Relaxed structures from a DFT study of interstitial H in amorphous Ga-Zn oxide (Ga:Zn = 5:1)

They can include metastable forms and reference structures, such as a clean host or a free molecule. Learned potentials proposed many of the starting structures, and made any amorphous part.

A periodic cell (Ga60HO102Zn12, charge +1), relaxed in r2SCAN:
175
Lattice="12.8936 0 0 0 12.8936 0 0 0 12.8936" pbc="T T T"
O 5.946 0.117 0.019
O 11.931 2.549 0.091
O 2.093 2.894 0.136
O 9.333 1.096 0.152
Ga 7.472 1.161 0.244
O 0.495 4.999 0.247
O 3.699 11.707 0.186
O 1.058 0.033 0.389
Zn 7.252 7.598 0.385
O 0.213 7.551 0.478
O 3.428 8.704 0.523
Ga 5.299 5.067 0.634
O 3.516 5.588 0.639
Ga 12.259 9.362 0.638
Zn 10.125 12.309 0.82
Ga 2.135 4.485 1.044
O 11.563 11.08 1.035
O 7.868 9.353 1.153
Zn 2.29 1.305 1.331
O 8.556 4.019 1.349
O 11.062 5.844 1.32
O 10.668 8.375 1.253
O 5.964 6.673 1.352
Ga 4.849 12.384 1.433
O 0.897 10.114 1.521
Ga 0.216 11.899 1.745
O 5.564 3.783 1.818
Ga 12.159 2.213 1.875
Ga 12.842 6.303 1.86
Ga 2.472 9.297 1.992
O 7.25 1.437 2.072
O 11.594 0.47 2.216
O 8.823 11.918 2.236
Ga 9.983 4.688 2.257
O 3.831 0.734 2.359
Ga 7.192 3.28 2.357
O 0.985 2.233 2.602
O 1.381 5.211 2.596
Ga 8.496 10.169 2.711
O 11.232 3.468 2.864
O 5.77 11.893 2.942
Ga 10.462 7.548 2.994
Ga 5.757 6.804 3.106
O 1.938 7.911 3.076
O 3.455 10.335 3.115
Ga 7.88 0.19 3.31
O 9.514 5.985 3.514
O 12.248 7.228 3.483
O 1.037 12.39 3.455
Ga 2.533 6.261 3.561
O 4.266 5.853 3.743
O 9.57 8.993 3.689
O 6.054 8.48 3.807
Zn 5.195 10.221 3.926
Ga 11.021 0.311 3.959
Ga 4.752 0.367 3.994
Ga 0.992 1.205 4.146
O 7.601 3.432 4.136
O 9.37 1.11 4.196
O 8.023 10.805 4.445
Zn 2.261 11.098 4.414
Zn 11.917 3.462 4.645
O 6.646 6.056 4.566
Ga 0.682 8.038 4.605
O 4.711 2.119 4.724
O 0.661 9.893 4.724
O 6.722 0.456 4.775
O 12.174 1.496 4.875
Zn 8.406 5.156 4.951
O 11.026 11.807 5.102
O 1.746 6.558 5.195
O 3.727 12.308 5.243
Ga 6.458 2.464 5.257
Ga 4.9 5.371 5.467
Ga 6.599 7.811 5.462
Ga 9.169 9.571 5.489
O 1.894 1.86 5.653
Ga 9.376 2.211 5.692
O 10.209 3.863 5.733
Ga 12.151 10.495 5.697
O 5.908 10.261 5.876
Ga 7.191 11.685 5.932
O 3.176 4.478 6.018
Ga 3.613 2.687 6.127
O 12.784 4.403 6.079
O 10.909 9.176 6.145
O 8.221 8.072 6.2
O 5.634 3.92 6.366
Ga 1.515 5.221 6.42
O 5.11 7.026 6.37
O 3.13 9.611 6.494
O 7.768 2.538 6.552
O 0.445 8.062 6.682
O 8.035 5.418 6.921
O 8.694 10.846 6.861
Ga 11.219 4.784 7.028
Ga 3.752 12.709 7.05
Zn 11.152 12.772 6.977
O 9.75 1.113 7.16
O 10.687 6.549 7.17
O 6.875 0.012 7.34
Ga 1.172 1.436 7.327
Ga 4.74 9.957 7.251
O 12.362 11.275 7.371
O 4.048 1.569 7.537
Ga 11.677 8.105 7.472
Ga 1.999 8.632 7.487
O 1.965 12.643 7.592
Ga 8.888 6.84 7.738
Ga 6.882 4.258 7.756
O 12.386 1.142 7.997
Ga 8.106 1.33 8.021
O 1.171 5.387 8.216
Ga 4.835 7.024 8.183
O 4.665 11.563 8.172
O 3.005 7.326 8.418
O 1.794 2.72 8.492
O 5.453 8.737 8.532
Ga 8.647 10.135 8.517
Ga 0.881 11.476 8.505
O 11.487 4.287 8.807
O 5.739 5.535 8.821
O 8.897 8.365 8.834
O 1.523 9.793 8.895
O 7.297 2.885 8.954
Ga 6.331 12.245 8.974
Ga 0.437 3.843 9.174
O 11.952 8.529 9.206
O 7.125 10.641 9.43
Zn 3.382 1.864 9.5
O 8.978 5.877 9.479
O 8.111 0.336 9.618
Ga 2.083 6.148 9.64
O 10.041 10.865 9.594
Ga 12.312 0.925 9.825
O 5.548 0.58 10.095
O 0.45 12.313 10.143
Ga 10.429 5.031 10.2
H 3.706 8.332 10.162
O 4.712 3.104 10.253
Ga 5.889 9.443 10.258
Ga 6.349 2.23 10.405
Ga 5.038 4.875 10.45
Ga 10.897 9.391 10.394
O 0.012 2.502 10.515
Zn 8.452 7.364 10.612
Ga 0.891 9.242 10.572
Ga 9.394 12.353 10.553
O 10.723 0.768 10.726
O 0.886 4.871 10.7
O 3.539 5.84 10.696
O 1.404 7.469 10.859
O 4.265 8.439 10.947
O 3.034 0.474 10.953
O 5.009 10.837 11.089
O 9.777 3.754 11.351
O 11.296 6.299 11.356
O 7.099 8.677 11.471
O 2.016 10.463 11.454
Ga 4.673 12.629 11.535
O 9.733 8.661 11.622
O 12.3 9.609 11.603
Ga 1.677 12.297 11.657
Ga 0.196 6.361 11.844
O 6.147 5.162 11.889
Ga 10.38 2.162 11.992
O 7.202 2.552 11.973
Ga 0.527 3.345 12.082
O 8.896 11.535 12.12
Ga 3.671 10.034 12.161
Zn 8.083 4.412 12.298
Zn 3.367 7.098 12.277
Ga 8.415 9.822 12.338
O 8.614 6.417 12.512
Ga 10.334 7.037 12.847

A periodic cell (Ga60HO102Zn12, charge +1), relaxed in HSE06:
175
Lattice="12.8936 0 0 0 12.8936 0 0 0 12.8936" pbc="T T T"
O 5.954 0.127 0.018
O 9.331 1.093 0.133
O 11.932 2.545 0.094
O 2.085 2.908 0.138
Ga 7.476 1.173 0.235
O 0.494 5.003 0.232
O 3.719 11.713 0.186
O 1.075 0.027 0.389
Zn 7.257 7.61 0.398
O 0.209 7.553 0.471
O 3.425 8.715 0.524
Ga 5.306 5.072 0.633
O 3.526 5.586 0.63
Ga 12.256 9.367 0.634
Zn 10.118 12.307 0.825
Ga 2.135 4.504 1.025
O 11.573 11.089 1.023
O 10.681 8.37 1.249
O 7.887 9.365 1.157
Zn 2.289 1.319 1.334
O 11.067 5.851 1.323
O 8.56 4.03 1.354
O 5.965 6.677 1.357
Ga 4.857 12.405 1.429
O 0.893 10.109 1.521
Ga 0.223 11.899 1.734
O 5.577 3.794 1.815
Ga 12.157 2.215 1.878
Ga 12.841 6.32 1.857
Ga 2.464 9.291 1.993
O 7.267 1.448 2.062
O 11.592 0.477 2.218
Ga 9.99 4.694 2.255
O 8.835 11.926 2.266
O 3.837 0.746 2.355
Ga 7.198 3.287 2.356
O 0.98 2.233 2.605
O 1.381 5.226 2.572
Ga 8.504 10.174 2.721
O 11.235 3.475 2.859
O 5.742 11.89 2.943
Ga 10.466 7.55 2.992
Ga 5.735 6.798 3.106
O 1.931 7.909 3.08
O 3.439 10.314 3.128
Ga 7.904 0.225 3.311
O 1.027 12.397 3.445
O 9.519 5.987 3.509
O 12.249 7.234 3.479
Ga 2.519 6.259 3.565
O 4.25 5.855 3.749
O 9.578 8.991 3.684
O 6.026 8.46 3.825
Zn 5.184 10.213 3.93
Ga 11.028 0.32 3.958
Ga 4.747 0.354 3.99
Ga 0.987 1.206 4.143
O 7.595 3.427 4.134
O 9.383 1.125 4.204
O 8.013 10.769 4.45
Zn 2.242 11.103 4.399
Zn 11.911 3.467 4.647
O 6.629 6.041 4.556
Ga 0.678 8.04 4.607
O 4.719 2.099 4.73
O 0.647 9.89 4.741
O 6.738 0.447 4.764
O 12.176 1.506 4.865
Zn 8.398 5.157 4.946
O 11.043 11.829 5.108
O 1.73 6.549 5.192
O 3.711 12.316 5.24
Ga 6.461 2.455 5.254
Ga 4.889 5.359 5.465
Ga 6.591 7.775 5.458
Ga 9.153 9.544 5.488
O 1.885 1.849 5.656
Ga 9.378 2.216 5.704
O 10.215 3.861 5.742
Ga 12.136 10.496 5.705
O 5.89 10.283 5.88
Ga 7.192 11.672 5.925
O 3.171 4.462 6.003
Ga 3.605 2.671 6.11
O 12.782 4.415 6.079
O 10.901 9.174 6.142
O 8.21 8.048 6.185
O 5.63 3.913 6.36
Ga 1.517 5.215 6.418
O 5.111 7.004 6.378
O 7.765 2.528 6.545
O 3.131 9.601 6.531
O 0.445 8.058 6.687
O 8.024 5.412 6.925
O 8.679 10.815 6.859
Ga 11.223 4.787 7.029
Ga 3.74 12.7 7.044
Zn 11.164 12.788 6.97
O 9.757 1.128 7.167
O 10.677 6.544 7.165
O 6.893 0.005 7.334
Ga 1.185 1.428 7.338
Ga 4.744 9.959 7.262
O 12.355 11.273 7.376
O 4.021 1.562 7.527
Ga 11.67 8.097 7.46
Ga 1.989 8.632 7.507
O 1.96 12.632 7.599
Ga 8.883 6.824 7.746
Ga 6.867 4.255 7.752
O 12.4 1.133 8.004
Ga 8.11 1.326 8.016
O 1.204 5.373 8.216
Ga 4.831 7.027 8.187
O 4.669 11.573 8.165
O 3.005 7.332 8.431
O 1.784 2.708 8.51
O 5.446 8.736 8.541
Ga 8.633 10.122 8.519
Ga 0.866 11.478 8.511
O 11.501 4.299 8.805
O 5.73 5.534 8.82
O 8.827 8.348 8.827
O 7.292 2.881 8.94
O 1.485 9.79 8.907
Ga 6.332 12.249 8.962
Ga 0.443 3.849 9.178
O 11.905 8.505 9.193
O 7.115 10.647 9.423
Zn 3.387 1.873 9.503
O 8.992 5.873 9.482
O 8.122 0.335 9.611
Ga 2.087 6.15 9.648
O 10.023 10.851 9.597
Ga 12.319 0.934 9.831
O 5.568 0.576 10.1
O 0.465 12.329 10.148
O 4.724 3.107 10.248
Ga 10.435 5.027 10.199
H 3.725 8.329 10.166
Ga 5.897 9.448 10.264
Ga 6.356 2.231 10.396
Ga 10.904 9.393 10.391
O 0 2.516 10.521
Ga 5.04 4.877 10.451
Ga 9.396 12.35 10.549
Zn 8.461 7.367 10.614
Ga 0.915 9.249 10.599
O 10.73 0.762 10.724
O 0.89 4.879 10.694
O 3.545 5.843 10.695
O 1.398 7.469 10.859
O 3.054 0.475 10.958
O 4.274 8.444 10.952
O 5.01 10.835 11.091
O 9.789 3.748 11.346
O 11.294 6.291 11.362
O 7.106 8.694 11.48
O 2.033 10.475 11.456
Ga 4.688 12.627 11.534
O 9.741 8.665 11.619
O 12.308 9.609 11.595
Ga 1.694 12.307 11.655
Ga 0.191 6.364 11.839
O 6.145 5.157 11.889
Ga 10.388 2.156 11.986
O 7.205 2.554 11.962
Ga 0.521 3.35 12.086
O 8.908 11.53 12.115
Ga 3.682 10.043 12.17
Zn 8.095 4.414 12.297
Zn 3.389 7.105 12.28
Ga 8.427 9.821 12.339
O 8.617 6.43 12.517
Ga 10.338 7.037 12.847

A periodic cell (Ga60HO102Zn12, charge +1), relaxed in r2SCAN:
175
Lattice="12.8936 0 0 0 12.8936 0 0 0 12.8936" pbc="T T T"
O 5.946 0.096 0
O 11.906 2.479 0.136
O 9.303 1.062 0.151
Ga 7.452 1.151 0.239
O 2.095 2.862 0.186
O 0.493 4.956 0.163
Zn 4.012 7.317 0.204
O 3.661 11.795 0.182
O 3.6 5.468 0.309
O 1.025 0.045 0.431
O 0.232 7.546 0.414
Zn 7.278 7.547 0.386
Ga 5.381 4.941 0.524
Ga 12.256 9.366 0.604
Zn 10.082 12.269 0.834
Ga 2.167 4.534 0.932
O 3.567 8.996 0.85
O 11.536 11.066 1.035
O 10.682 8.342 1.211
O 7.876 9.302 1.153
O 8.582 3.988 1.334
O 11.094 5.796 1.28
O 5.788 6.731 1.264
Zn 2.257 1.292 1.414
Ga 4.844 12.431 1.429
O 0.861 10.139 1.531
Ga 12.839 6.333 1.807
Ga 0.17 11.906 1.795
Ga 12.128 2.173 1.924
O 5.629 3.872 1.885
O 7.211 1.428 2.068
Ga 10.002 4.684 2.244
Ga 2.408 9.465 2.196
O 11.56 0.431 2.253
O 8.781 11.894 2.264
O 3.845 0.767 2.38
Ga 7.247 3.259 2.374
O 1.455 5.312 2.459
O 0.939 2.221 2.664
Ga 8.444 10.145 2.719
O 11.199 3.438 2.888
O 5.763 11.887 2.922
Ga 10.438 7.568 2.958
Ga 5.734 6.787 3.091
O 1.929 7.976 3.141
Ga 7.807 0.162 3.316
O 3.395 10.47 3.307
O 12.223 7.236 3.425
O 9.479 6.005 3.452
O 1.037 12.375 3.508
Ga 2.495 6.303 3.596
O 4.223 5.885 3.748
O 9.566 9.009 3.678
O 5.995 8.481 3.761
Zn 5.183 10.223 3.896
Ga 10.95 0.276 3.983
Ga 4.726 0.366 4.023
O 9.306 1.096 4.188
Ga 0.956 1.176 4.202
O 7.618 3.431 4.152
O 7.896 10.722 4.452
O 6.596 6.092 4.568
Ga 0.594 8.057 4.598
O 4.673 2.141 4.713
Zn 11.888 3.4 4.668
O 0.566 9.921 4.691
Zn 2.238 11.096 4.694
O 6.663 0.434 4.785
O 12.123 1.427 4.928
Zn 8.37 5.229 4.915
O 10.915 11.771 5.113
Ga 6.413 2.489 5.24
O 1.599 6.521 5.157
O 3.757 12.355 5.329
Ga 4.894 5.428 5.496
Ga 6.469 7.96 5.512
Ga 9.11 9.524 5.492
O 1.872 1.894 5.676
Ga 9.311 2.217 5.676
O 10.205 3.823 5.732
Ga 12.073 10.49 5.714
O 3.16 4.518 6.04
O 5.869 10.064 5.966
Ga 7.122 11.605 5.962
Ga 3.61 2.727 6.134
O 12.771 4.333 6.078
O 8.17 8.014 6.155
O 10.83 9.181 6.176
O 5.617 3.934 6.337
Ga 1.474 5.219 6.417
O 5.082 7.048 6.449
O 3 9.811 6.481
O 7.702 2.5 6.556
O 0.342 8.138 6.606
O 8.115 5.325 6.873
O 8.612 10.787 6.868
Zn 11.171 12.849 6.946
Ga 11.212 4.736 7.033
O 9.71 1.112 7.144
O 10.658 6.502 7.14
Ga 3.771 12.764 7.124
Ga 4.624 9.924 7.336
O 12.365 11.348 7.339
O 6.822 12.848 7.345
Ga 1.166 1.496 7.355
Ga 1.877 8.738 7.415
Ga 11.607 8.064 7.452
O 4.054 1.635 7.57
O 1.969 12.712 7.639
Ga 6.923 4.204 7.711
Ga 8.848 6.785 7.709
O 12.379 1.193 8.023
Ga 8.071 1.274 8.012
O 2.81 7.315 8.063
O 1.034 5.422 8.17
O 4.641 11.557 8.21
Ga 4.672 6.936 8.297
O 1.79 2.757 8.537
Ga 8.591 10.083 8.529
Ga 0.855 11.548 8.515
O 5.941 5.508 8.73
O 5.204 8.699 8.682
O 11.489 4.254 8.819
O 8.822 8.306 8.803
O 1.463 9.857 8.883
O 7.287 2.821 8.954
Ga 6.323 12.196 9.006
Ga 0.464 3.908 9.214
O 11.909 8.49 9.168
O 7.058 10.56 9.444
Zn 3.354 1.918 9.529
O 8.981 5.835 9.478
Ga 2.05 6.271 9.489
O 8.1 0.247 9.599
O 10.003 10.811 9.583
Ga 12.304 0.979 9.846
O 3.848 6.166 9.995
O 5.544 0.569 10.108
Ga 10.438 5.002 10.188
O 0.441 12.365 10.173
O 4.693 3.153 10.306
Ga 5.143 4.913 10.318
Ga 5.83 9.373 10.338
Ga 6.32 2.232 10.41
Ga 10.905 9.363 10.372
Ga 9.403 12.309 10.548
O 12.869 2.575 10.556
O 1.127 4.936 10.648
Zn 8.447 7.328 10.585
Ga 0.916 9.272 10.565
O 10.707 0.757 10.724
O 1.381 7.51 10.739
H 3.996 7.623 10.769
O 3.015 0.495 10.949
O 4.938 10.791 11.109
O 11.351 6.241 11.328
O 9.79 3.721 11.35
O 4.399 8.287 11.381
O 7.138 8.64 11.479
O 2.003 10.475 11.5
Ga 4.642 12.619 11.524
O 9.758 8.6 11.598
O 12.301 9.633 11.573
Ga 1.666 12.325 11.697
O 6.204 5.186 11.81
Ga 0.286 6.352 11.762
Ga 10.364 2.127 12.008
O 7.162 2.563 11.994
O 8.918 11.485 12.121
Ga 0.507 3.259 12.164
Ga 3.631 10.063 12.246
Zn 8.137 4.388 12.271
Ga 8.454 9.766 12.338
O 8.638 6.378 12.536
Ga 10.381 6.991 12.804

A periodic cell (Ga60HO102Zn12, charge +1), relaxed in HSE06:
175
Lattice="12.8936 0 0 0 12.8936 0 0 0 12.8936" pbc="T T T"
O 5.95 0.112 0
O 9.298 1.059 0.136
O 11.9 2.465 0.143
O 0.488 4.952 0.145
Ga 7.453 1.165 0.231
O 2.087 2.873 0.189
Zn 4.027 7.327 0.198
O 3.678 11.801 0.179
O 3.599 5.48 0.322
O 1.042 0.04 0.433
O 0.226 7.545 0.406
Zn 7.284 7.558 0.395
Ga 5.374 4.949 0.526
Ga 12.249 9.374 0.599
O 3.548 8.998 0.845
Zn 10.072 12.267 0.838
Ga 2.158 4.55 0.913
O 11.542 11.079 1.019
O 10.694 8.338 1.209
O 7.895 9.314 1.157
O 8.583 4.002 1.339
O 11.098 5.804 1.285
O 5.792 6.734 1.272
Zn 2.259 1.306 1.419
Ga 4.847 12.452 1.424
O 0.847 10.136 1.532
Ga 12.835 6.354 1.808
Ga 0.172 11.911 1.786
Ga 12.121 2.173 1.932
O 5.633 3.869 1.869
O 7.232 1.44 2.06
Ga 10.005 4.691 2.244
Ga 2.388 9.452 2.19
O 11.561 0.434 2.26
O 8.793 11.902 2.298
O 3.852 0.778 2.381
Ga 7.246 3.271 2.368
O 1.447 5.324 2.439
O 0.933 2.221 2.666
Ga 8.451 10.152 2.728
O 11.199 3.446 2.883
O 5.729 11.876 2.916
Ga 10.44 7.569 2.956
Ga 5.712 6.787 3.097
O 1.908 7.967 3.138
Ga 7.845 0.208 3.321
O 3.366 10.438 3.315
O 9.482 6.009 3.447
O 12.219 7.241 3.427
O 1.027 12.382 3.503
Ga 2.478 6.299 3.593
O 4.205 5.891 3.75
O 9.576 9.01 3.673
O 5.967 8.471 3.768
Zn 5.163 10.213 3.87
Ga 10.964 0.287 3.99
Ga 4.737 0.351 4.019
O 7.607 3.437 4.144
O 9.327 1.118 4.199
Ga 0.956 1.179 4.199
O 7.883 10.675 4.458
O 6.571 6.089 4.564
Ga 0.589 8.058 4.604
O 4.686 2.119 4.719
Zn 11.883 3.41 4.669
O 0.553 9.917 4.713
Zn 2.223 11.1 4.684
O 6.678 0.415 4.766
O 12.132 1.443 4.918
Zn 8.346 5.25 4.91
O 10.934 11.795 5.127
Ga 6.417 2.492 5.232
O 1.594 6.52 5.154
O 3.76 12.349 5.323
Ga 4.891 5.428 5.493
Ga 6.442 7.982 5.522
Ga 9.098 9.486 5.49
O 1.871 1.882 5.678
Ga 9.32 2.223 5.695
O 10.218 3.816 5.75
Ga 12.059 10.492 5.726
O 3.159 4.504 6.019
O 5.866 10.034 5.981
Ga 7.127 11.575 5.955
Ga 3.609 2.715 6.118
O 12.771 4.354 6.072
O 8.155 7.985 6.134
O 10.826 9.174 6.169
O 5.615 3.931 6.328
Ga 1.482 5.213 6.409
O 7.699 2.483 6.543
O 5.078 7.039 6.456
O 2.995 9.813 6.517
O 0.344 8.13 6.612
O 8.11 5.312 6.877
O 8.606 10.75 6.864
Ga 11.222 4.741 7.037
Zn 11.176 12.855 6.952
O 10.65 6.498 7.14
Ga 3.761 12.753 7.114
O 9.715 1.123 7.155
O 6.843 12.826 7.332
Ga 1.18 1.487 7.364
Ga 11.601 8.057 7.441
Ga 1.867 8.741 7.433
Ga 4.622 9.92 7.35
O 12.355 11.34 7.352
O 4.031 1.625 7.558
O 1.964 12.698 7.636
Ga 6.91 4.2 7.706
Ga 8.843 6.766 7.716
O 12.395 1.18 8.031
Ga 8.071 1.265 8.003
O 2.813 7.332 8.085
O 1.077 5.405 8.165
O 4.651 11.563 8.197
Ga 4.673 6.941 8.303
Ga 8.582 10.068 8.531
Ga 0.842 11.553 8.522
O 1.782 2.741 8.556
O 5.93 5.5 8.727
O 5.205 8.7 8.693
O 11.511 4.27 8.82
O 8.761 8.288 8.794
O 7.28 2.811 8.934
O 1.427 9.858 8.894
Ga 6.33 12.196 8.994
Ga 0.479 3.916 9.221
O 11.866 8.468 9.158
O 7.054 10.564 9.441
Zn 3.361 1.924 9.531
O 8.997 5.832 9.482
Ga 2.058 6.278 9.496
O 8.11 0.243 9.587
O 9.989 10.798 9.585
Ga 12.313 0.99 9.853
O 3.857 6.173 9.999
O 5.563 0.563 10.108
Ga 10.448 4.997 10.188
O 0.457 12.384 10.178
O 4.707 3.155 10.298
Ga 5.144 4.915 10.318
Ga 5.838 9.38 10.343
Ga 6.326 2.231 10.399
Ga 10.912 9.365 10.371
Ga 9.405 12.307 10.541
O 12.866 2.588 10.565
O 1.134 4.958 10.638
Zn 8.46 7.332 10.587
Ga 0.935 9.281 10.587
O 10.714 0.753 10.72
O 1.371 7.515 10.737
H 4.013 7.63 10.771
O 3.033 0.496 10.954
O 4.944 10.79 11.117
O 9.803 3.716 11.348
O 11.349 6.236 11.334
O 4.407 8.293 11.382
O 7.142 8.654 11.488
O 2.018 10.486 11.504
Ga 4.657 12.618 11.521
O 9.764 8.607 11.597
O 12.307 9.635 11.567
Ga 1.684 12.335 11.697
O 6.196 5.179 11.814
Ga 0.281 6.353 11.756
Ga 10.367 2.12 12.002
O 7.17 2.562 11.976
O 8.927 11.482 12.113
Ga 0.494 3.25 12.181
Zn 8.147 4.39 12.271
Ga 8.461 9.767 12.337
Ga 3.64 10.074 12.255
O 8.643 6.39 12.537
Ga 10.387 6.99 12.805

A periodic cell (Ga60HO102Zn12, charge +1), relaxed in r2SCAN:
175
Lattice="12.8936 0 0 0 12.8936 0 0 0 12.8936" pbc="T T T"
O 9.338 1.064 0.142
Ga 7.495 1.196 0.162
O 11.932 2.45 0.157
O 2.117 2.846 0.241
O 0.514 4.937 0.153
Zn 4.018 7.337 0.24
O 3.737 11.835 0.204
O 3.619 5.485 0.324
O 1.053 0.04 0.443
O 0.269 7.541 0.422
Zn 7.3 7.575 0.431
Ga 5.403 4.964 0.541
Ga 12.289 9.356 0.615
Zn 10.104 12.267 0.821
Ga 2.187 4.542 0.932
O 3.62 9.03 0.895
O 11.566 11.06 1.009
O 10.711 8.339 1.212
O 7.926 9.334 1.172
O 8.61 3.993 1.326
O 11.116 5.784 1.279
O 5.807 6.745 1.299
Ga 4.999 12.456 1.398
Zn 2.269 1.258 1.467
O 0.886 10.135 1.554
Ga 12.845 6.337 1.812
Ga 0.18 11.903 1.803
O 5.652 3.873 1.882
O 7.228 1.437 1.973
Ga 12.126 2.158 1.951
O 11.561 0.415 2.246
Ga 2.447 9.508 2.228
Ga 10.018 4.687 2.257
O 3.93 0.721 2.371
Ga 7.277 3.248 2.354
O 1.473 5.346 2.443
O 8.987 11.935 2.423
O 6.155 11.691 2.593
O 0.928 2.183 2.713
Ga 8.459 10.201 2.737
O 11.194 3.423 2.91
Ga 10.449 7.586 2.956
Ga 5.744 6.775 3.129
Ga 7.639 0.107 3.235
O 2.008 8.031 3.214
O 3.472 10.56 3.284
O 9.493 6.024 3.447
O 12.243 7.281 3.406
Zn 5.309 10.218 3.546
O 1.078 12.363 3.495
Ga 2.498 6.317 3.607
O 9.563 9.022 3.674
O 4.219 5.883 3.781
O 5.999 8.477 3.782
Ga 10.739 0.169 3.881
Ga 4.529 0.61 4.102
O 7.606 3.474 4.136
Ga 0.856 1.123 4.247
O 9.157 1.065 4.161
O 6.38 0.656 4.535
O 7.858 10.708 4.497
O 6.587 6.107 4.612
Ga 0.606 8.077 4.607
O 4.477 2.374 4.697
Zn 11.848 3.319 4.711
O 0.605 9.939 4.72
Zn 2.291 11.08 4.716
O 11.993 1.315 4.924
Zn 8.367 5.274 4.921
O 1.52 6.478 5.119
O 10.856 11.703 5.056
Ga 6.312 2.559 5.163
O 3.688 12.434 5.346
Ga 4.873 5.46 5.538
Ga 9.176 9.447 5.496
Ga 9.206 2.242 5.587
Ga 6.459 8.012 5.569
O 1.785 1.902 5.703
O 10.163 3.818 5.708
Ga 12.075 10.51 5.698
O 12.739 4.276 6.112
O 8.209 7.951 6.132
O 10.905 9.124 6.134
O 5.941 9.892 6.143
Ga 7.168 11.349 6.096
Ga 3.51 2.801 6.21
O 3.123 4.594 6.154
O 5.597 3.968 6.351
Ga 1.404 5.242 6.436
O 7.603 2.443 6.491
O 5.078 7.066 6.49
O 3.002 9.844 6.519
O 0.378 8.119 6.614
Zn 11.244 0.102 6.776
O 8.139 5.283 6.891
O 8.717 10.675 6.91
Ga 11.168 4.689 7.044
O 9.708 1.162 7.058
O 10.658 6.47 7.157
Ga 3.761 12.778 7.154
O 6.852 12.76 7.238
O 12.385 11.44 7.271
Ga 1.163 1.513 7.403
Ga 11.637 8.015 7.441
Ga 1.877 8.756 7.439
Ga 4.608 9.889 7.411
O 4.049 1.658 7.571
Ga 6.914 4.184 7.7
Ga 8.847 6.75 7.73
O 1.982 12.748 7.728
Ga 8.082 1.249 7.927
O 12.37 1.24 8.041
O 2.812 7.334 8.08
O 0.966 5.478 8.184
O 4.661 11.565 8.2
Ga 4.676 6.922 8.331
O 1.809 2.81 8.536
Ga 0.821 11.565 8.514
Ga 8.625 10.031 8.588
O 5.962 5.499 8.747
O 11.48 4.224 8.834
O 8.765 8.252 8.836
O 5.168 8.683 8.762
O 7.311 2.786 8.904
O 1.433 9.879 8.896
Ga 6.356 12.187 8.967
Ga 0.461 3.932 9.226
O 11.892 8.463 9.153
O 7.063 10.544 9.43
O 8.121 0.199 9.506
Zn 3.359 1.942 9.533
O 8.987 5.808 9.508
Ga 2.051 6.285 9.488
O 10.024 10.783 9.622
Ga 12.296 0.993 9.853
O 5.56 0.57 10.048
O 3.853 6.158 9.999
Ga 10.462 5.006 10.201
O 0.422 12.371 10.187
O 4.715 3.155 10.307
Ga 5.158 4.918 10.335
Ga 6.338 2.231 10.362
Ga 10.948 9.339 10.392
Ga 5.848 9.375 10.374
Ga 9.41 12.31 10.53
O 0.012 2.574 10.573
O 1.156 4.956 10.643
Zn 8.447 7.307 10.616
Ga 0.977 9.292 10.602
O 10.693 0.776 10.708
O 1.409 7.525 10.755
H 3.993 7.66 10.799
O 3.022 0.51 10.94
O 4.955 10.805 11.111
O 11.377 6.257 11.333
O 9.842 3.746 11.392
O 4.407 8.297 11.427
O 7.154 8.655 11.516
O 2.046 10.504 11.53
Ga 4.658 12.641 11.491
O 9.778 8.602 11.609
O 12.342 9.62 11.582
Ga 1.671 12.349 11.691
O 6.217 5.206 11.823
Ga 0.313 6.349 11.766
O 7.231 2.594 11.909
Ga 10.393 2.139 12.015
O 8.911 11.509 12.119
Ga 0.531 3.225 12.199
Zn 8.161 4.411 12.266
Ga 8.486 9.777 12.346
Ga 3.674 10.105 12.292
O 8.649 6.396 12.56
O 5.977 0.178 12.801
Ga 10.401 6.989 12.81
